Relaxed structures from a DFT study of these cases:
- N on Si's site near the interface of pseudomorphic Si0.75Ge0.25 on Si(001)
- N on Si's site with added H near the interface of pseudomorphic Si0.75Ge0.25 on Si(001)

They can include metastable forms and reference structures, such as a clean host or a free molecule. Learned potentials proposed many of the starting structures, and made any amorphous part.

A periodic cell (Ge30NSi209, charge +1), relaxed in r2SCAN:
240
Lattice="12.174 0 0 0 12.174 0 0 0 32.9198" pbc="T T T"
Si 7.917 0.609 0.682
Si 11.565 1.864 0.684
Si 3.04 3.043 0.706
Si 6.682 4.297 0.687
Ge 10.344 5.485 0.712
Si 1.833 6.695 0.707
Si 5.475 7.939 0.704
Ge 9.124 9.145 0.71
Ge 0.633 10.32 0.685
Si 4.273 11.577 0.708
Ge 0.012 0.035 2.083
Si 3.659 1.225 2.078
Ge 7.31 2.451 2.082
Si 10.968 3.641 2.103
Si 2.407 4.859 2.062
Si 6.106 6.118 2.056
Si 9.75 7.318 2.119
Si 1.23 8.49 2.107
Si 4.857 9.749 2.086
Si 8.472 10.986 2.086
Ge 4.25 5.502 3.442
Si 7.912 6.715 3.443
Si 1.863 0.616 3.467
Si 5.47 1.803 3.463
Si 9.164 3.033 3.479
Si 0.603 4.28 3.463
Si 11.582 7.9 3.479
Si 3.041 9.142 3.468
Si 6.672 10.358 3.465
Ge 10.308 11.573 3.497
Si 6.087 0.007 4.845
Si 3.608 7.322 4.846
Si 7.292 8.52 4.8
Si 10.97 9.714 4.834
Si 2.463 10.978 4.828
Si 9.721 1.245 4.899
Ge 1.208 2.437 4.873
Ge 4.867 3.629 4.882
Ge 8.53 4.88 4.86
Si 0.001 6.08 4.863
Si 7.888 0.639 6.232
Si 1.821 6.682 6.235
Ge 5.476 7.878 6.215
Ge 9.134 9.081 6.213
Ge 0.619 10.367 6.23
Si 4.26 11.615 6.208
Si 11.537 1.823 6.279
Si 3.029 3.048 6.292
Si 6.706 4.25 6.272
Si 10.38 5.463 6.262
Si 3.653 1.222 7.632
Si 7.3 2.435 7.634
Si 2.423 4.873 7.637
Si 6.071 6.044 7.641
Si 9.714 7.247 7.631
Si 1.204 8.498 7.594
Ge 4.878 9.783 7.606
Ge 8.535 10.976 7.629
Si 0 0.023 7.656
Si 10.954 3.645 7.651
Si 1.838 0.615 9.009
Si 5.475 1.843 8.997
Si 9.124 3.02 9.013
Si 0.609 4.256 9.018
Si 4.254 5.429 9.011
Si 7.896 6.642 8.99
Ge 11.551 7.909 9.013
Ge 3.006 9.138 9.011
Si 6.705 10.346 9.013
Si 10.378 11.569 9.04
Ge 6.109 0.014 10.396
Si 9.726 1.203 10.393
Si 1.246 2.439 10.38
Si 4.853 3.624 10.413
Si 8.475 4.834 10.369
Si 0.016 6.069 10.399
Ge 3.654 7.264 10.422
Ge 7.303 8.496 10.395
Si 10.948 9.752 10.427
Si 2.384 10.973 10.402
Ge 10.309 5.498 11.75
Si 7.945 0.603 11.806
Ge 11.594 1.777 11.772
Si 3.035 3.005 11.797
Si 6.68 4.24 11.773
Si 1.804 6.665 11.8
Si 5.489 7.865 11.818
Si 9.13 9.146 11.792
Si 0.606 10.327 11.787
Ge 4.232 11.55 11.802
Si 7.306 2.43 13.139
Si 1.234 8.511 13.148
Si 3.582 1.184 13.214
Ge 10.941 3.652 13.193
Si 2.447 4.854 13.152
Si 6.096 6.057 13.179
Si 9.685 7.326 13.161
Ge 4.889 9.69 13.245
Si 8.518 10.945 13.18
Si -0.001 12.11 13.196
Ge 5.472 1.786 14.547
Si 9.081 3.043 14.544
Si 0.661 4.234 14.517
Si 4.263 5.44 14.53
Ge 11.544 7.935 14.524
Si 10.343 11.52 14.54
Si 1.796 0.481 14.604
Si 7.902 6.692 14.562
Si 3.004 9.086 14.591
Si 6.762 10.309 14.619
Ge 9.692 1.189 15.911
Ge 1.225 2.406 15.921
Si 4.877 3.658 15.93
Si 8.503 4.862 15.908
Ge 0.011 6.071 15.942
Si 3.669 7.277 15.924
Si 7.364 8.482 16.016
Si 10.916 9.742 15.968
Si 6.062 12.111 15.957
Si 2.344 10.828 16.053
Si 7.869 0.554 17.321
Si 11.546 1.802 17.279
Si 3.081 3.029 17.287
Si 6.702 4.255 17.285
Si 10.334 5.403 17.276
Si 1.889 6.616 17.266
Si 5.474 7.903 17.302
Si 4.213 11.516 17.3
Si 9.225 9.042 17.425
Si 0.475 10.185 17.48
Si 12.132 0.014 18.647
Si 7.295 2.42 18.647
Si 10.954 3.606 18.638
Si 6.152 6.098 18.65
Si 3.647 1.2 18.656
Si 2.474 4.866 18.671
Si 4.704 9.676 18.677
Si 8.483 10.911 18.688
Si 10.022 7.174 18.778
Si 0.367 8.778 19.518
N 11.598 7.251 19.67
Si 1.81 0.594 20.001
Si 5.475 1.819 20.012
Si 9.114 3.068 20.004
Si 0.623 4.215 19.97
Si 4.313 5.49 20.017
Si 8.015 6.711 20.007
Si 2.791 9.042 20.046
Si 6.605 10.307 20.009
Si 10.298 11.671 20.015
Si 12.07 6.166 21.046
Si 7.348 8.528 21.348
Si 11.165 9.912 21.255
Si 9.717 1.288 21.391
Si 1.219 2.426 21.366
Si 4.87 3.651 21.369
Si 8.494 4.878 21.373
Si 3.645 7.308 21.371
Si 2.459 10.981 21.393
Si 6.1 12.173 21.364
Si 10.369 5.542 22.618
Si 1.711 6.753 22.581
Si 9.271 9.147 22.586
Si 7.917 0.62 22.727
Si 11.566 1.862 22.727
Si 3.033 3.067 22.716
Si 6.684 4.262 22.733
Si 5.503 7.929 22.705
Si 4.289 11.592 22.728
Si 0.651 10.468 22.784
Si 10.974 3.725 24.03
Si 2.361 4.93 24.002
Si 9.764 7.34 24.019
Si 1.208 8.557 24.041
Si 8.593 10.947 24.016
Si 0.007 0.082 24.136
Si 3.653 1.248 24.083
Si 7.304 2.445 24.088
Si 6.079 6.104 24.072
Si 4.891 9.754 24.07
Si 5.48 1.846 25.443
Si 9.147 3.087 25.405
Si 0.604 4.296 25.428
Si 4.217 5.514 25.386
Si 7.932 6.725 25.398
Si 11.57 7.939 25.417
Si 3.047 9.144 25.411
Si 6.745 10.354 25.396
Si 10.353 11.592 25.446
Si 1.846 0.656 25.468
Si 6.109 0.006 26.774
Si 9.744 1.26 26.787
Si 1.224 2.482 26.809
Si 4.845 3.69 26.768
Si 8.527 4.901 26.775
Si 12.172 6.119 26.792
Si 3.647 7.326 26.782
Si 7.323 8.537 26.779
Si 10.964 9.759 26.794
Si 2.443 10.971 26.787
Si 7.917 0.639 28.147
Si 6.686 4.291 28.129
Si 5.487 7.927 28.134
Si 4.278 11.573 28.142
Si 11.571 1.853 28.158
Si 3.051 3.078 28.165
Si 10.347 5.498 28.152
Si 1.829 6.72 28.154
Si 9.139 9.15 28.155
Si 0.62 10.365 28.154
Si 0.01 0.02 29.512
Si 3.662 1.234 29.507
Si 7.291 2.462 29.505
Si 10.955 3.675 29.524
Si 2.438 4.899 29.524
Si 6.081 6.105 29.508
Si 9.736 7.32 29.516
Si 1.225 8.543 29.52
Si 4.88 9.747 29.505
Si 8.527 10.983 29.512
Si 1.837 0.624 30.877
Si 5.477 1.845 30.885
Si 9.12 3.059 30.875
Si 0.616 4.282 30.884
Si 4.263 5.5 30.89
Si 7.905 6.712 30.872
Si 11.568 7.923 30.871
Si 3.062 9.14 30.878
Si 6.699 10.366 30.873
Si 10.357 11.589 30.874
Si 6.089 0.012 32.246
Si 9.74 1.234 32.246
Si 1.223 2.45 32.244
Si 8.494 4.881 32.231
Si 0.019 6.111 32.243
Si 7.278 8.531 32.233
Si 10.955 9.75 32.215
Si 2.477 10.974 32.231
Si 4.858 3.668 32.255
Si 3.654 7.32 32.262

A periodic cell (Ge30NSi209, charge +1), relaxed in r2SCAN:
240
Lattice="12.174 0 0 0 12.174 0 0 0 32.9198" pbc="T T T"
Si 7.919 0.592 0.685
Si 11.572 1.845 0.691
Si 3.045 3.026 0.705
Si 6.685 4.279 0.684
Ge 10.349 5.468 0.711
Si 1.836 6.678 0.703
Si 5.474 7.919 0.696
Ge 9.125 9.128 0.711
Ge 0.635 10.302 0.688
Si 4.275 11.559 0.71
Ge 0.016 0.018 2.089
Si 3.661 1.21 2.08
Ge 7.311 2.437 2.082
Si 10.971 3.626 2.105
Si 2.41 4.845 2.06
Si 6.108 6.103 2.051
Si 9.752 7.303 2.119
Si 1.233 8.473 2.107
Si 4.859 9.731 2.084
Si 8.474 10.972 2.088
Ge 4.25 5.496 3.439
Si 7.91 6.706 3.439
Si 1.863 0.608 3.472
Si 5.469 1.795 3.463
Si 9.161 3.026 3.478
Si 0.603 4.272 3.461
Si 11.581 7.892 3.478
Si 3.04 9.133 3.468
Si 6.669 10.349 3.463
Ge 10.306 11.565 3.499
Si 6.084 0.001 4.845
Si 3.61 7.317 4.847
Si 7.292 8.512 4.797
Si 10.97 9.707 4.835
Si 2.464 10.971 4.832
Si 9.716 1.241 4.899
Ge 1.205 2.433 4.875
Ge 4.865 3.625 4.88
Ge 8.527 4.874 4.858
Si 0.001 6.074 4.861
Si 7.88 0.641 6.232
Si 1.817 6.684 6.231
Ge 5.475 7.886 6.216
Ge 9.129 9.081 6.211
Ge 0.614 10.369 6.231
Si 4.256 11.617 6.211
Si 11.525 1.829 6.28
Si 3.025 3.051 6.291
Si 6.699 4.254 6.27
Si 10.374 5.466 6.258
Si 3.648 1.228 7.632
Si 7.291 2.441 7.634
Si 2.42 4.879 7.635
Si 6.071 6.053 7.639
Si 9.711 7.248 7.629
Si 1.202 8.499 7.593
Ge 4.878 9.789 7.613
Ge 8.529 10.976 7.625
Si 12.164 0.031 7.652
Si 10.941 3.654 7.653
Si 1.822 0.637 9.002
Si 5.464 1.861 9
Si 9.103 3.045 9.017
Si 0.598 4.275 9.01
Si 4.248 5.449 9.005
Si 7.89 6.654 8.992
Ge 11.543 7.92 9.01
Ge 2.999 9.147 9.01
Si 6.702 10.364 9.023
Si 10.363 11.582 9.034
Ge 6.108 0.036 10.404
Si 9.715 1.22 10.381
Si 1.24 2.464 10.373
Si 4.853 3.651 10.408
Si 8.455 4.854 10.389
Si 0.008 6.082 10.399
Ge 3.647 7.274 10.425
Ge 7.295 8.506 10.397
Si 10.937 9.765 10.42
Si 2.367 10.99 10.383
Si 7.942 0.66 11.817
Ge 11.569 1.823 11.754
Si 3.021 3.072 11.779
Si 6.651 4.281 11.803
Ge 10.299 5.522 11.752
Si 1.79 6.683 11.804
Si 5.48 7.878 11.821
Si 9.12 9.169 11.791
Si 0.592 10.348 11.774
Ge 4.202 11.582 11.78
Si 1.214 8.532 13.14
Si 3.601 1.25 13.158
Si 7.322 2.486 13.174
Ge 10.94 3.675 13.202
Si 2.429 4.884 13.176
Si 6.041 6.084 13.229
Si 9.667 7.344 13.163
Ge 4.849 9.711 13.206
Si 8.501 10.978 13.165
Si 12.167 12.145 13.16
Si 1.792 0.607 14.516
Ge 5.457 1.85 14.535
Si 0.627 4.287 14.541
Ge 11.53 7.949 14.52
Si 10.331 11.602 14.509
Si 9.092 3.142 14.599
Si 4.181 5.529 14.615
Si 7.878 6.722 14.566
Si 2.983 9.099 14.583
Si 6.698 10.377 14.562
Ge 9.698 1.243 15.927
Ge 1.227 2.438 15.927
Si 4.874 3.702 15.928
Si 7.249 8.54 15.92
Si 10.889 9.773 15.916
Si 2.416 10.952 15.906
Si 6.043 12.164 15.932
Si 8.539 4.971 16.009
Ge 12.165 6.084 15.967
Si 3.52 7.333 16.056
Si 0.506 10.537 17.159
Si 7.832 0.637 17.294
Si 11.541 1.882 17.3
Si 3.094 3.044 17.29
Si 6.692 4.308 17.295
Si 5.426 7.927 17.297
Si 9.06 9.191 17.269
Si 4.217 11.543 17.296
Si 10.361 5.613 17.432
Si 1.664 6.748 17.518
Si 7.291 2.472 18.649
Si 8.405 10.983 18.635
Si 12.134 0.025 18.674
Si 3.651 1.206 18.652
Si 10.98 3.696 18.694
Si 2.489 4.836 18.662
Si 6.142 6.138 18.655
Si 4.68 9.674 18.674
Si 9.892 7.594 18.774
Si 0.695 7.786 19.551
N 11.206 8.473 19.662
Si 1.835 0.561 20.009
Si 5.478 1.827 20.011
Si 9.132 3.067 20.005
Si 0.705 4.152 20.022
Si 4.315 5.49 20.02
Si 8 6.776 20.007
Si 6.571 10.32 20.003
Si 10.259 11.596 19.969
Si 2.791 9.014 20.066
Si 10.915 9.619 21.044
Si 8.578 4.918 21.344
Si 0.285 6.065 21.265
Si 9.726 1.236 21.363
Si 1.26 2.354 21.395
Si 4.904 3.653 21.374
Si 3.696 7.281 21.411
Si 7.282 8.534 21.373
Si 2.418 10.909 21.378
Si 6.072 12.166 21.364
Si 10.481 5.551 22.589
Si 9.183 9.106 22.617
Si 0.534 10.23 22.586
Si 7.913 0.597 22.713
Si 11.573 1.795 22.715
Si 3.083 3.016 22.736
Si 6.749 4.272 22.712
Si 5.505 7.907 22.749
Si 4.256 11.54 22.722
Si 1.934 6.622 22.799
Si 11.011 3.688 24.009
Si 9.787 7.299 24.017
Si 1.224 8.488 24.046
Si 8.571 10.928 24.024
Si 12.148 12.084 24.011
Si 3.67 1.186 24.087
Si 7.328 2.431 24.07
Si 2.492 4.806 24.142
Si 6.117 6.07 24.09
Si 4.882 9.728 24.089
Si 1.811 0.554 25.392
Si 5.503 1.81 25.436
Si 9.176 3.06 25.393
Si 0.624 4.237 25.444
Si 7.965 6.685 25.408
Si 11.582 7.899 25.422
Si 3.042 9.118 25.423
Si 6.739 10.326 25.407
Si 10.357 11.543 25.428
Si 4.31 5.45 25.47
Si 9.767 1.221 26.769
Si 1.217 2.388 26.776
Si 4.902 3.621 26.817
Si 8.549 4.857 26.783
Si 0.012 6.073 26.794
Si 3.663 7.292 26.789
Si 7.338 8.504 26.777
Si 10.972 9.721 26.792
Si 2.445 10.939 26.79
Si 6.124 12.152 26.78
Si 7.939 0.607 28.142
Si 3.05 3.014 28.142
Si 5.5 7.901 28.136
Si 4.282 11.551 28.14
Si 11.578 1.809 28.159
Si 6.726 4.244 28.16
Si 10.363 5.463 28.158
Si 1.839 6.683 28.154
Si 9.148 9.119 28.157
Si 0.622 10.334 28.155
Si 3.668 1.2 29.514
Si 7.323 2.418 29.524
Si 10.97 3.638 29.525
Si 2.443 4.849 29.506
Si 6.094 6.074 29.508
Si 9.745 7.288 29.517
Si 1.232 8.51 29.519
Si 4.89 9.723 29.502
Si 8.54 10.954 29.513
Si 0.015 12.158 29.52
Si 1.842 0.595 30.881
Si 5.487 1.817 30.886
Si 9.141 3.028 30.889
Si 0.626 4.252 30.882
Si 4.265 5.465 30.877
Si 7.911 6.688 30.874
Si 11.574 7.897 30.872
Si 3.068 9.115 30.874
Si 6.705 10.346 30.871
Si 10.362 11.561 30.881
Si 1.23 2.424 32.247
Si 8.503 4.858 32.232
Si 0.026 6.085 32.24
Si 7.284 8.511 32.232
Si 10.96 9.724 32.219
Si 2.482 10.948 32.233
Si 6.094 12.163 32.249
Si 9.752 1.207 32.258
Si 4.865 3.644 32.252
Si 3.657 7.291 32.252

A periodic cell (Ge30NSi209, charge +1), relaxed in HSE06:
240
Lattice="12.174 0 0 0 12.174 0 0 0 32.9198" pbc="T T T"
Si 7.914 0.6 0.676
Si 11.564 1.856 0.68
Si 3.039 3.032 0.701
Si 6.68 4.288 0.678
Ge 10.344 5.474 0.706
Si 1.831 6.684 0.7
Si 5.47 7.928 0.693
Ge 9.12 9.136 0.705
Ge 0.63 10.309 0.682
Si 4.27 11.566 0.705
Si 6.108 6.111 2.046
Ge 0.012 0.028 2.083
Si 3.66 1.216 2.075
Ge 7.311 2.444 2.078
Si 10.971 3.632 2.101
Si 2.407 4.85 2.055
Si 9.752 7.31 2.116
Si 1.232 8.478 2.104
Si 4.856 9.739 2.08
Si 8.469 10.981 2.083
Ge 4.251 5.499 3.436
Si 7.911 6.711 3.435
Si 1.865 0.613 3.467
Si 5.469 1.797 3.46
Si 9.166 3.028 3.477
Si 0.604 4.276 3.459
Si 11.583 7.894 3.476
Si 3.041 9.137 3.465
Si 6.668 10.354 3.46
Ge 10.305 11.57 3.498
Si 6.088 0.004 4.843
Si 3.611 7.321 4.844
Si 7.294 8.516 4.791
Si 10.975 9.709 4.832
Si 2.469 10.977 4.827
Si 9.72 1.245 4.902
Ge 1.209 2.437 4.876
Ge 4.869 3.626 4.881
Ge 8.533 4.879 4.857
Si 0.006 6.077 4.861
Si 7.886 0.643 6.232
Si 1.824 6.682 6.232
Ge 5.48 7.884 6.215
Ge 9.134 9.078 6.209
Ge 0.622 10.371 6.23
Si 4.262 11.62 6.208
Si 11.534 1.827 6.285
Si 3.031 3.051 6.296
Si 6.708 4.252 6.273
Si 10.384 5.464 6.26
Si 3.657 1.227 7.635
Si 7.302 2.44 7.636
Si 2.429 4.879 7.638
Si 6.076 6.049 7.64
Si 9.719 7.246 7.63
Si 1.21 8.499 7.592
Ge 4.885 9.791 7.612
Ge 8.54 10.977 7.625
Si 0.003 0.03 7.66
Si 10.954 3.652 7.656
Si 1.839 0.629 9.011
Si 5.476 1.857 9.001
Si 9.12 3.033 9.019
Si 0.613 4.266 9.016
Si 4.26 5.439 9.012
Si 7.9 6.647 8.99
Ge 11.554 7.916 9.014
Ge 3.008 9.144 9.015
Si 6.714 10.361 9.023
Si 10.377 11.577 9.04
Ge 6.122 0.035 10.408
Si 9.731 1.212 10.388
Si 1.255 2.454 10.379
Si 4.862 3.639 10.413
Si 8.473 4.846 10.38
Si 0.025 6.076 10.4
Ge 3.66 7.268 10.43
Ge 7.313 8.502 10.397
Si 10.954 9.763 10.427
Si 2.385 10.984 10.4
Si 7.957 0.644 11.824
Ge 11.591 1.795 11.765
Si 3.041 3.04 11.794
Si 6.675 4.266 11.792
Ge 10.315 5.513 11.752
Si 1.807 6.668 11.812
Si 5.5 7.87 11.826
Si 9.137 9.165 11.797
Si 0.61 10.339 11.788
Ge 4.232 11.569 11.801
Si 1.241 8.521 13.144
Si 3.601 1.22 13.193
Si 7.33 2.476 13.172
Ge 10.953 3.662 13.194
Si 2.449 4.862 13.171
Si 6.077 6.07 13.21
Si 9.693 7.342 13.161
Ge 4.898 9.7 13.236
Si 8.528 10.973 13.176
Si 0.011 12.129 13.183
Si 0.651 4.246 14.534
Ge 11.553 7.947 14.531
Si 10.35 11.564 14.532
Si 1.813 0.534 14.572
Ge 5.475 1.83 14.551
Si 9.105 3.112 14.592
Si 4.233 5.49 14.583
Si 7.908 6.709 14.56
Si 3.014 9.097 14.585
Si 6.763 10.345 14.609
Ge 9.71 1.226 15.924
Ge 1.235 2.41 15.933
Si 4.88 3.687 15.945
Ge 0.027 6.064 15.937
Si 10.935 9.778 15.938
Si 6.074 12.146 15.947
Si 8.54 4.944 15.981
Si 3.616 7.314 15.981
Si 7.351 8.501 15.978
Si 2.401 10.886 15.975
Si 7.87 0.595 17.315
Si 11.555 1.828 17.316
Si 3.083 3.053 17.311
Si 6.712 4.282 17.299
Si 5.482 7.918 17.292
Si 4.234 11.547 17.292
Si 10.388 5.523 17.384
Si 1.789 6.714 17.398
Si 9.199 9.117 17.369
Si 0.542 10.301 17.366
Si 4.789 9.711 18.648
Si 12.156 0.003 18.659
Si 3.654 1.214 18.653
Si 7.302 2.439 18.654
Si 10.962 3.649 18.666
Si 2.48 4.877 18.669
Si 6.163 6.121 18.651
Si 8.475 10.938 18.659
Si 10.004 7.393 18.847
Si 0.954 8.444 18.849
Si 1.803 0.658 20.004
Si 5.478 1.825 20.013
Si 9.146 2.993 20.012
Si 0.595 4.374 19.983
Si 4.315 5.509 20.018
Si 8.021 6.713 20.036
N 11.566 7.913 20.005
Si 2.933 9.122 20.038
Si 6.64 10.315 20.013
Si 10.354 11.45 19.982
Si 12.088 6.356 21.167
Si 11.04 9.471 21.168
Si 9.758 1.137 21.363
Si 1.192 2.512 21.361
Si 4.873 3.659 21.365
Si 8.525 4.836 21.364
Si 3.656 7.324 21.369
Si 7.295 8.505 21.371
Si 2.429 10.997 21.366
Si 6.085 12.165 21.362
Si 10.359 5.551 22.639
Si 1.769 6.761 22.644
Si 9.184 9.067 22.645
Si 0.595 10.277 22.64
Si 7.919 0.589 22.713
Si 11.563 1.825 22.702
Si 3.034 3.062 22.71
Si 6.695 4.254 22.726
Si 5.476 7.913 22.735
Si 4.261 11.574 22.724
Si 10.976 3.692 24.016
Si 2.379 4.899 24.02
Si 8.575 10.927 24.025
Si 12.151 12.135 24.017
Si 3.645 1.229 24.069
Si 7.31 2.424 24.07
Si 6.079 6.082 24.08
Si 9.732 7.295 24.08
Si 1.222 8.532 24.08
Si 4.875 9.746 24.079
Si 1.811 0.581 25.395
Si 5.477 1.826 25.426
Si 9.143 3.073 25.396
Si 0.6 4.267 25.419
Si 4.223 5.492 25.4
Si 7.905 6.691 25.44
Si 11.563 7.914 25.43
Si 3.05 9.136 25.438
Si 6.73 10.333 25.403
Si 10.355 11.563 25.422
Si 9.75 1.236 26.765
Si 1.206 2.421 26.761
Si 4.848 3.659 26.766
Si 8.518 4.866 26.791
Si 12.168 6.087 26.793
Si 3.647 7.305 26.789
Si 7.309 8.522 26.793
Si 10.96 9.741 26.793
Si 2.436 10.961 26.789
Si 6.105 12.166 26.768
Si 7.919 0.62 28.132
Si 11.567 1.83 28.145
Si 3.035 3.034 28.132
Si 6.677 4.262 28.138
Si 5.478 7.91 28.145
Si 4.273 11.563 28.139
Si 10.342 5.476 28.154
Si 1.823 6.696 28.151
Si 9.133 9.136 28.155
Si 0.614 10.349 28.152
Si 0.006 0.004 29.508
Si 3.658 1.218 29.504
Si 7.293 2.435 29.504
Si 10.956 3.652 29.518
Si 2.433 4.863 29.503
Si 6.078 6.084 29.509
Si 9.734 7.303 29.512
Si 1.221 8.524 29.515
Si 4.873 9.736 29.503
Si 8.525 10.971 29.507
Si 1.833 0.609 30.872
Si 5.474 1.828 30.881
Si 9.12 3.041 30.87
Si 0.616 4.263 30.876
Si 4.253 5.476 30.877
Si 7.901 6.697 30.868
Si 11.564 7.908 30.866
Si 3.056 9.125 30.874
Si 6.694 10.355 30.866
Si 10.353 11.577 30.87
Si 9.741 1.221 32.245
Si 1.223 2.436 32.24
Si 4.857 3.653 32.249
Si 8.495 4.867 32.224
Si 0.021 6.096 32.234
Si 7.275 8.519 32.226
Si 10.953 9.738 32.208
Si 2.475 10.961 32.226
Si 6.086 12.172 32.243
Si 3.65 7.301 32.251
